Relaxed structures from a DFT study of these cases:
- the reaction Ca* + Hacac(g) → Ca(acac)* + H* (on O) at a top Ca atom (originally bonded to 5 O) on bare CaO(100)
- a top Ca atom (originally bonded to 5 O) carrying 1 acac (the surface has 1 H on its O atoms) on bare CaO(100)

They can include metastable forms and reference structures, such as a clean host or a free molecule. Learned potentials proposed many of the starting structures, and made any amorphous part.

A slab (C5Ca48H8O50), relaxed in r2SCAN+rVV10 with the first 24 atoms held:
111
Lattice="12.1866 0 0 4.6871 11.2492 0 0 0 27.5" pbc="T T F"
O 0 0.001 6.023
Ca 9.844 0.47 6
O 7.499 0.938 6.024
Ca 5.157 1.407 6
O 2.812 1.876 6.024
Ca 12.656 2.345 6
O 10.311 2.813 6.023
Ca 7.969 3.282 6
O 5.623 3.75 6.023
Ca 3.282 4.218 6.001
O 13.123 4.688 6.023
Ca 10.781 5.157 6.001
O 8.436 5.625 6.024
Ca 6.093 6.094 6
O 3.749 6.563 6.024
Ca 13.593 7.032 6
O 11.249 7.5 6.023
Ca 8.906 7.969 6
O 6.562 8.437 6.024
Ca 4.219 8.906 6.001
O 14.061 9.375 6.024
Ca 11.718 9.844 6
O 9.374 10.313 6.023
Ca 7.031 10.781 6
O 9.843 0.47 8.347
O 5.156 1.406 8.349
O 12.655 2.345 8.347
O 7.969 3.283 8.35
O 3.281 4.219 8.347
O 10.779 5.159 8.349
O 6.095 6.096 8.348
O 13.591 7.032 8.348
O 4.221 8.906 8.349
O 11.716 9.842 8.348
O 7.031 10.778 8.348
Ca 0.003 0.001 8.363
Ca 7.499 0.938 8.364
Ca 2.813 1.873 8.363
Ca 10.311 2.815 8.363
Ca 5.625 3.752 8.365
Ca 13.122 4.687 8.363
Ca 8.435 5.622 8.367
Ca 3.754 6.561 8.362
Ca 11.252 7.5 8.364
O 8.906 7.969 8.363
Ca 6.56 8.438 8.365
Ca 14.059 9.377 8.363
Ca 9.375 10.316 8.366
Ca 9.84 0.471 10.746
Ca 12.656 2.344 10.744
Ca 3.284 4.219 10.745
Ca 13.6 7.03 10.739
Ca 8.902 7.97 10.734
Ca 4.218 8.908 10.744
O 12.183 0.002 10.762
O 7.499 0.94 10.767
Ca 5.156 1.402 10.752
O 2.813 1.879 10.765
O 10.312 2.812 10.767
Ca 7.968 3.285 10.754
O 5.625 3.748 10.765
O 13.126 4.688 10.764
Ca 10.769 5.16 10.764
O 8.439 5.633 10.779
Ca 6.106 6.097 10.769
O 3.746 6.564 10.761
O 11.246 7.501 10.784
O 6.569 8.437 10.791
O 14.064 9.375 10.763
Ca 11.707 9.846 10.764
O 9.373 10.304 10.778
Ca 7.041 10.774 10.768
Ca 12.182 0.016 13.108
O 9.847 0.474 13.086
Ca 7.514 0.941 13.121
O 5.157 1.427 13.089
Ca 2.803 1.884 13.11
O 12.655 2.345 13.087
Ca 10.324 2.807 13.118
O 7.967 3.261 13.091
Ca 5.611 3.745 13.112
O 3.277 4.218 13.087
Ca 13.127 4.672 13.113
O 10.796 5.157 13.084
O 6.066 6.095 13.079
Ca 3.739 6.551 13.108
O 13.602 7.029 13.083
Ca 11.35 7.48 13.127
O 8.935 7.963 13.057
O 4.207 8.91 13.083
Ca 14.072 9.389 13.113
O 11.733 9.837 13.083
O 7.006 10.792 13.079
Ca 8.423 5.527 13.229
Ca 6.462 8.459 13.176
Ca 9.4 10.409 13.227
H 8.904 7.968 14.034
O 8.334 6.597 15.365
O 8.912 9.462 15.365
H 2.306 0.122 15.625
H 5.834 5.571 15.63
C 7.331 7 16.011
C 7.831 9.48 16.009
C 7.017 8.354 16.275
C 6.371 5.945 16.509
C 7.352 10.825 16.505
H 3.508 0.128 16.922
H 6.936 5.115 16.934
H 6.124 8.534 16.86
H 5.651 6.319 17.236
H 6.548 10.759 17.237

A slab (C5Ca48H8O50), relaxed in r2SCAN+rVV10 with the first 24 atoms held:
111
Lattice="12.1866 0 0 4.6871 11.2492 0 0 0 27.5" pbc="T T F"
O 0 0.001 6.023
Ca 9.844 0.47 6
O 7.499 0.938 6.024
Ca 5.157 1.407 6
O 2.812 1.876 6.024
Ca 12.656 2.345 6
O 10.311 2.813 6.023
Ca 7.969 3.282 6
O 5.623 3.75 6.023
Ca 3.282 4.218 6.001
O 13.123 4.688 6.023
Ca 10.781 5.157 6.001
O 8.436 5.625 6.024
Ca 6.093 6.094 6
O 3.749 6.563 6.024
Ca 13.593 7.032 6
O 11.249 7.5 6.023
Ca 8.906 7.969 6
O 6.562 8.437 6.024
Ca 4.219 8.906 6.001
O 14.061 9.375 6.024
Ca 11.718 9.844 6
O 9.374 10.313 6.023
Ca 7.031 10.781 6
O 9.843 0.47 8.347
O 5.156 1.406 8.35
O 12.656 2.344 8.347
O 7.968 3.283 8.349
O 3.282 4.218 8.347
O 10.78 5.16 8.348
O 6.095 6.096 8.349
O 13.591 7.032 8.349
O 4.22 8.906 8.348
O 11.716 9.841 8.348
O 7.032 10.779 8.349
Ca 0.002 0.001 8.363
Ca 7.499 0.937 8.364
Ca 2.813 1.874 8.363
Ca 10.311 2.816 8.363
Ca 5.625 3.751 8.364
Ca 13.122 4.688 8.364
Ca 8.437 5.623 8.366
Ca 3.752 6.561 8.363
Ca 11.252 7.5 8.366
O 8.906 7.969 8.364
Ca 6.56 8.438 8.364
Ca 14.057 9.377 8.362
Ca 9.376 10.315 8.366
Ca 9.841 0.469 10.744
Ca 12.655 2.345 10.743
Ca 3.284 4.218 10.746
Ca 13.593 7.03 10.745
Ca 8.909 7.968 10.734
Ca 4.211 8.907 10.739
O 12.185 0.001 10.763
O 7.5 0.941 10.765
Ca 5.156 1.404 10.753
O 2.812 1.877 10.767
O 10.311 2.81 10.764
Ca 7.968 3.288 10.752
O 5.625 3.749 10.767
O 13.128 4.687 10.762
Ca 10.77 5.164 10.768
O 8.438 5.634 10.778
Ca 6.105 6.092 10.765
O 3.748 6.563 10.764
O 11.243 7.502 10.792
O 6.565 8.437 10.785
O 14.065 9.374 10.761
Ca 11.705 9.841 10.769
O 9.373 10.305 10.779
Ca 7.042 10.778 10.764
Ca 12.184 0.016 13.112
O 9.848 0.472 13.087
Ca 7.514 0.945 13.11
O 5.157 1.428 13.09
Ca 2.8 1.882 13.118
O 12.656 2.343 13.086
Ca 10.322 2.805 13.108
O 7.967 3.262 13.088
Ca 5.61 3.748 13.121
O 3.278 4.215 13.086
Ca 13.129 4.673 13.107
O 10.806 5.145 13.078
O 6.079 6.102 13.084
Ca 3.74 6.549 13.114
O 13.605 7.028 13.084
O 8.875 7.973 13.059
Ca 6.461 8.457 13.126
O 4.209 8.909 13.083
Ca 14.073 9.387 13.11
O 11.745 9.843 13.08
O 7.016 10.78 13.084
Ca 8.413 5.53 13.231
Ca 11.35 7.48 13.179
Ca 9.389 10.412 13.227
H 8.911 7.978 14.036
O 8.914 6.466 15.37
O 9.477 9.335 15.364
H 10.808 4.553 15.631
H 11.952 10.394 15.63
C 9.996 6.455 16.014
C 10.482 8.938 16.011
C 10.804 7.586 16.276
C 10.481 5.115 16.514
C 11.434 9.998 16.512
H 11.698 7.413 16.861
H 9.649 4.575 16.967
H 10.865 10.813 16.961
H 11.307 5.185 17.219
H 12.171 9.623 17.221

A slab (C5Ca48H8O50), relaxed in r2SCAN+rVV10 with the first 24 atoms held:
111
Lattice="12.1866 0 0 4.6871 11.2492 0 0 0 27.5" pbc="T T F"
O 0 0.001 6.023
Ca 9.844 0.47 6
O 7.499 0.938 6.024
Ca 5.157 1.407 6
O 2.812 1.876 6.024
Ca 12.656 2.345 6
O 10.311 2.813 6.023
Ca 7.969 3.282 6
O 5.623 3.75 6.023
Ca 3.282 4.218 6.001
O 13.123 4.688 6.023
Ca 10.781 5.157 6.001
O 8.436 5.625 6.024
Ca 6.093 6.094 6
O 3.749 6.563 6.024
Ca 13.593 7.032 6
O 11.249 7.5 6.023
Ca 8.906 7.969 6
O 6.562 8.437 6.024
Ca 4.219 8.906 6.001
O 14.061 9.375 6.024
Ca 11.718 9.844 6
O 9.374 10.313 6.023
Ca 7.031 10.781 6
O 5.158 1.407 8.343
O 12.652 2.345 8.35
O 3.284 4.218 8.348
O 10.78 5.155 8.344
O 6.095 6.092 8.347
O 13.593 7.033 8.347
O 8.906 7.966 8.348
O 4.218 8.907 8.348
O 11.719 9.847 8.35
O 7.029 10.781 8.347
Ca 12.185 0.001 8.363
O 9.84 0.474 8.353
Ca 7.498 0.938 8.366
Ca 2.814 1.875 8.361
Ca 10.313 2.814 8.366
O 7.969 3.28 8.371
Ca 5.623 3.752 8.366
Ca 13.125 4.69 8.363
Ca 8.436 5.628 8.366
Ca 3.754 6.562 8.365
Ca 11.249 7.499 8.361
Ca 6.561 8.433 8.365
Ca 14.062 9.377 8.363
Ca 9.372 10.312 8.362
Ca 12.664 2.346 10.744
Ca 7.959 3.296 10.747
Ca 13.595 7.031 10.746
Ca 4.22 8.904 10.746
Ca 11.712 9.837 10.744
Ca 7.03 10.779 10.746
O 12.183 0.003 10.768
Ca 9.839 0.476 10.766
O 7.503 0.949 10.793
Ca 5.155 1.414 10.754
O 2.806 1.876 10.761
O 10.301 2.814 10.793
O 5.638 3.744 10.78
Ca 3.288 4.219 10.751
O 13.133 4.687 10.755
Ca 10.774 5.161 10.754
O 8.438 5.611 10.779
Ca 6.103 6.08 10.775
O 3.748 6.564 10.765
O 11.252 7.506 10.761
Ca 8.902 7.962 10.751
O 6.561 8.44 10.765
O 14.06 9.379 10.768
O 9.372 10.304 10.755
O 5.138 1.368 13.043
O 10.823 5.157 13.045
O 9.834 0.483 13.105
Ca 7.454 0.847 13.136
Ca 2.808 1.858 13.116
O 12.665 2.339 13.09
Ca 10.414 2.819 13.136
O 8.003 3.237 13.147
O 3.26 4.222 13.088
Ca 13.139 4.705 13.106
O 6.082 6.11 13.076
Ca 3.754 6.577 13.116
O 13.601 7.042 13.086
Ca 11.266 7.498 13.116
O 8.911 7.99 13.086
Ca 6.548 8.439 13.116
O 4.214 8.913 13.086
Ca 14.071 9.37 13.115
O 11.719 9.834 13.089
Ca 9.353 10.305 13.106
O 7.018 10.778 13.087
Ca 4.688 11.239 13.115
Ca 5.513 3.76 13.232
Ca 8.472 5.732 13.237
H 7.866 3.419 14.097
O 6.274 3.304 15.38
O 8.598 4.907 15.401
C 6.292 3.554 16.616
C 8.345 4.966 16.634
H 4.212 3.415 17.058
H 9.251 6.84 17.093
H 5.095 1.914 17.272
C 7.274 4.315 17.272
H 10.296 5.453 17.345
C 5.149 2.993 17.431
C 9.274 5.815 17.472
H 7.174 4.446 18.341
H 5.236 3.2 18.496
H 9.019 5.817 18.531

A slab (C5Ca48H8O50), relaxed in r2SCAN+rVV10 with the first 24 atoms held:
111
Lattice="12.1866 0 0 4.6871 11.2492 0 0 0 27.5" pbc="T T F"
O 0 0.001 6.023
Ca 9.844 0.47 6
O 7.499 0.938 6.024
Ca 5.157 1.407 6
O 2.812 1.876 6.024
Ca 12.656 2.345 6
O 10.311 2.813 6.023
Ca 7.969 3.282 6
O 5.623 3.75 6.023
Ca 3.282 4.218 6.001
O 13.123 4.688 6.023
Ca 10.781 5.157 6.001
O 8.436 5.625 6.024
Ca 6.093 6.094 6
O 3.749 6.563 6.024
Ca 13.593 7.032 6
O 11.249 7.5 6.023
Ca 8.906 7.969 6
O 6.562 8.437 6.024
Ca 4.219 8.906 6.001
O 14.061 9.375 6.024
Ca 11.718 9.844 6
O 9.374 10.313 6.023
Ca 7.031 10.781 6
O 9.844 0.467 8.346
O 12.659 2.344 8.346
O 7.969 3.281 8.338
O 6.094 6.098 8.339
O 4.219 8.907 8.349
Ca 0.002 0.003 8.361
Ca 7.5 0.938 8.363
O 5.156 1.405 8.351
Ca 2.816 1.879 8.362
Ca 10.313 2.817 8.362
Ca 5.627 3.755 8.362
O 3.281 4.219 8.35
Ca 13.121 4.688 8.369
O 10.78 5.16 8.351
Ca 8.436 5.621 8.365
Ca 3.752 6.559 8.363
O 13.587 7.033 8.351
Ca 11.248 7.495 8.367
O 8.906 7.97 8.374
Ca 6.56 8.437 8.364
Ca 14.058 9.375 8.361
O 11.714 9.838 8.352
Ca 9.376 10.314 8.369
O 7.034 10.781 8.351
Ca 9.842 0.473 10.743
Ca 5.17 1.438 10.75
Ca 12.659 2.35 10.742
Ca 7.967 3.295 10.746
Ca 13.595 7.022 10.744
Ca 8.895 7.939 10.75
Ca 4.208 8.906 10.735
O 0.004 0 10.764
O 7.498 0.923 10.758
O 2.819 1.878 10.77
O 10.326 2.806 10.753
O 5.627 3.751 10.763
Ca 3.299 4.222 10.761
O 13.126 4.688 10.774
Ca 10.746 5.154 10.784
O 8.436 5.638 10.767
Ca 6.112 6.08 10.761
O 3.737 6.568 10.757
O 11.233 7.5 10.801
O 6.574 8.453 10.777
O 14.058 9.371 10.766
Ca 11.716 9.84 10.759
O 9.372 10.302 10.793
Ca 7.035 10.788 10.753
O 8.016 3.204 13.01
O 6.063 6.168 13.021
Ca 12.184 0.018 13.11
O 9.856 0.457 13.084
Ca 7.527 0.949 13.111
O 5.161 1.423 13.095
Ca 2.808 1.895 13.114
O 12.667 2.34 13.084
Ca 10.325 2.801 13.102
O 3.281 4.222 13.108
Ca 13.125 4.67 13.119
O 10.784 5.151 13.103
Ca 3.749 6.552 13.105
O 13.594 7.029 13.094
Ca 11.335 7.458 13.135
Ca 6.453 8.455 13.101
O 4.202 8.92 13.081
Ca 14.069 9.384 13.113
O 11.708 9.829 13.104
Ca 9.4 10.43 13.105
O 7.04 10.782 13.1
Ca 5.641 3.755 13.227
O 8.912 8.061 13.174
Ca 8.335 5.437 13.399
H 8.892 7.789 14.114
O 6.788 4.529 15.249
O 8.713 6.661 15.419
H 4.331 4.554 16.285
C 6.411 5.026 16.338
C 8.126 6.842 16.532
H 8.563 8.911 16.843
C 5.176 4.42 16.968
C 7.038 6.102 17.006
H 5.323 3.343 17.082
C 8.661 7.966 17.387
H 9.728 7.807 17.558
H 4.924 4.857 17.933
H 6.631 6.39 17.967
H 8.15 8.056 18.344
